Relaxed structures: Ag(111) on Ca-ended CaSnO3(010) (orthorhombic perovskite structure)

The metal film is strained to fit the substrate, and the learned potential PET-MAD placed it. DFT then relaxed the substrate's upper half and the film's two nearest planes, with the rest of the film rigid.

The substrate's slab alone (24 Ca, 72 O and 24 Sn atoms), relaxed in r2SCAN+rVV10:
120
Lattice="5.4976 5.6703 0 -10.9951 5.6703 0 0 0 34.9678" pbc="T T F"
O -4.482 3.944 5.5
O 1.015 3.944 5.5
O -9.265 6.779 5.5
O -3.767 6.779 5.5
O 1.73 6.779 5.5
O -4.482 9.614 5.5
Sn -2.848 2.864 5.933
Sn 2.649 2.864 5.933
Sn -10.898 5.699 5.933
Sn -5.401 5.699 5.933
Sn 0.097 5.699 5.933
Sn -2.848 8.534 5.933
O -1.174 1.606 6.255
O -7.075 4.441 6.255
O -1.578 4.441 6.255
O 3.92 4.441 6.255
O -6.671 7.276 6.255
O -1.174 7.276 6.255
Ca -5.614 3.124 7.794
Ca -0.117 3.124 7.794
Ca -8.132 5.959 7.794
Ca -2.634 5.959 7.794
Ca 2.863 5.959 7.794
Ca -5.614 8.794 7.794
O -3.335 2.62 7.878
O 2.163 2.62 7.878
O -10.412 5.455 7.878
O -4.914 5.455 7.878
O 0.584 5.455 7.878
O -3.335 8.29 7.878
O -1.101 1.672 9.361
O -7.147 4.507 9.361
O -1.65 4.507 9.361
O 3.848 4.507 9.361
O -6.598 7.342 9.361
O -1.101 7.342 9.361
Sn -2.749 2.826 9.84
Sn -5.498 5.661 9.84
Sn -0.001 5.661 9.84
Sn -8.247 8.496 9.84
Sn -2.749 8.496 9.84
Sn -5.498 11.331 9.84
O -4.403 3.978 10.271
O 1.094 3.978 10.271
O -9.342 6.813 10.271
O -3.844 6.813 10.271
O 1.653 6.813 10.271
O -4.403 9.649 10.271
Ca 0.078 2.528 11.799
O -2.176 3.053 11.799
Ca -8.324 5.364 11.799
Ca -2.827 5.364 11.799
Ca 2.671 5.364 11.799
O -6.07 5.888 11.799
O -0.573 5.888 11.799
O 4.925 5.888 11.799
Ca -5.42 8.199 11.799
Ca 0.078 8.199 11.799
O -7.674 8.723 11.799
O -2.176 8.723 11.799
O -4.415 3.971 13.341
O 1.083 3.971 13.341
O -9.33 6.806 13.341
O -3.832 6.806 13.341
O 1.666 6.806 13.341
O -4.415 9.641 13.341
Sn -2.749 2.834 13.77
Sn 2.748 2.834 13.77
Sn -5.498 5.669 13.77
Sn 0 5.669 13.77
Sn 5.498 5.669 13.77
Sn -2.749 8.504 13.77
O -1.083 1.696 14.192
O -7.163 4.531 14.192
O -1.666 4.531 14.192
O 3.832 4.531 14.192
O -6.581 7.366 14.192
O -1.083 7.366 14.192
O -3.316 2.611 15.737
O 2.182 2.612 15.737
Ca -5.572 3.144 15.729
Ca -0.075 3.144 15.729
O -10.429 5.447 15.737
O -4.931 5.447 15.737
O 0.566 5.447 15.737
Ca -8.172 5.979 15.729
Ca -2.674 5.979 15.729
Ca 2.823 5.979 15.729
O -3.316 8.282 15.737
Ca -5.572 8.814 15.729
O -1.048 1.726 17.289
O -7.199 4.561 17.289
O -1.702 4.561 17.289
O 3.796 4.561 17.289
O -6.545 7.396 17.289
O -1.048 7.397 17.289
Sn -2.766 2.818 17.718
Sn 2.732 2.818 17.718
Sn -5.481 5.653 17.718
Sn 0.016 5.653 17.718
Sn -2.766 8.488 17.718
Sn -5.481 11.323 17.718
O -4.465 3.916 18.106
O 1.033 3.916 18.106
O -9.28 6.751 18.106
O -3.782 6.751 18.106
O 1.716 6.751 18.106
O -4.465 9.586 18.106
Ca -0.125 2.473 19.486
Ca -8.122 5.308 19.486
Ca -2.625 5.308 19.486
Ca 2.873 5.308 19.486
Ca -5.622 8.143 19.486
Ca -0.125 8.143 19.486
O -2.272 3.062 19.669
O -5.975 5.897 19.669
O -0.477 5.897 19.669
O 5.021 5.897 19.669
O -7.77 8.732 19.669
O -2.272 8.732 19.669

The strained film alone (52 Ag atoms), relaxed in r2SCAN+rVV10:
52
Lattice="5.4976 5.6703 0 -10.9951 5.6703 0 0 0 34.9678" pbc="T T F"
Ag -2.634 1.633 22.012
Ag 0.326 2.07 22.012
Ag -4.325 3.814 22.012
Ag -1.365 4.251 22.012
Ag 1.595 4.687 22.012
Ag 4.555 5.123 22.012
Ag -8.977 5.559 22.012
Ag -6.017 5.995 22.012
Ag -3.057 6.431 22.012
Ag -0.097 6.868 22.012
Ag -7.709 8.176 22.012
Ag -4.748 8.612 22.012
Ag -1.788 9.049 22.012
Ag -1.279 2.549 24.353
Ag 1.682 2.985 24.353
Ag -5.93 4.293 24.353
Ag -2.97 4.729 24.353
Ag -0.01 5.166 24.353
Ag 2.95 5.602 24.353
Ag -10.582 6.038 24.353
Ag -7.622 6.474 24.353
Ag -4.662 6.91 24.353
Ag -1.701 7.346 24.353
Ag 1.259 7.783 24.353
Ag -6.353 9.091 24.353
Ag -3.393 9.527 24.353
Ag -1.211 0.865 26.672
Ag -2.902 3.046 26.672
Ag 0.058 3.482 26.672
Ag 3.018 3.919 26.672
Ag -7.554 4.791 26.672
Ag -4.594 5.227 26.672
Ag -1.634 5.663 26.672
Ag 1.327 6.099 26.672
Ag -9.246 6.972 26.672
Ag -6.285 7.408 26.672
Ag -3.325 7.844 26.672
Ag -0.365 8.28 26.672
Ag -5.017 10.025 26.672
Ag -2.761 1.447 29.025
Ag 0.199 1.883 29.025
Ag -4.453 3.628 29.025
Ag -1.493 4.064 29.025
Ag 1.468 4.5 29.025
Ag 4.428 4.936 29.025
Ag -9.105 5.372 29.025
Ag -6.144 5.809 29.025
Ag -3.184 6.245 29.025
Ag -0.224 6.681 29.025
Ag -7.836 7.989 29.025
Ag -4.876 8.426 29.025
Ag -1.916 8.862 29.025
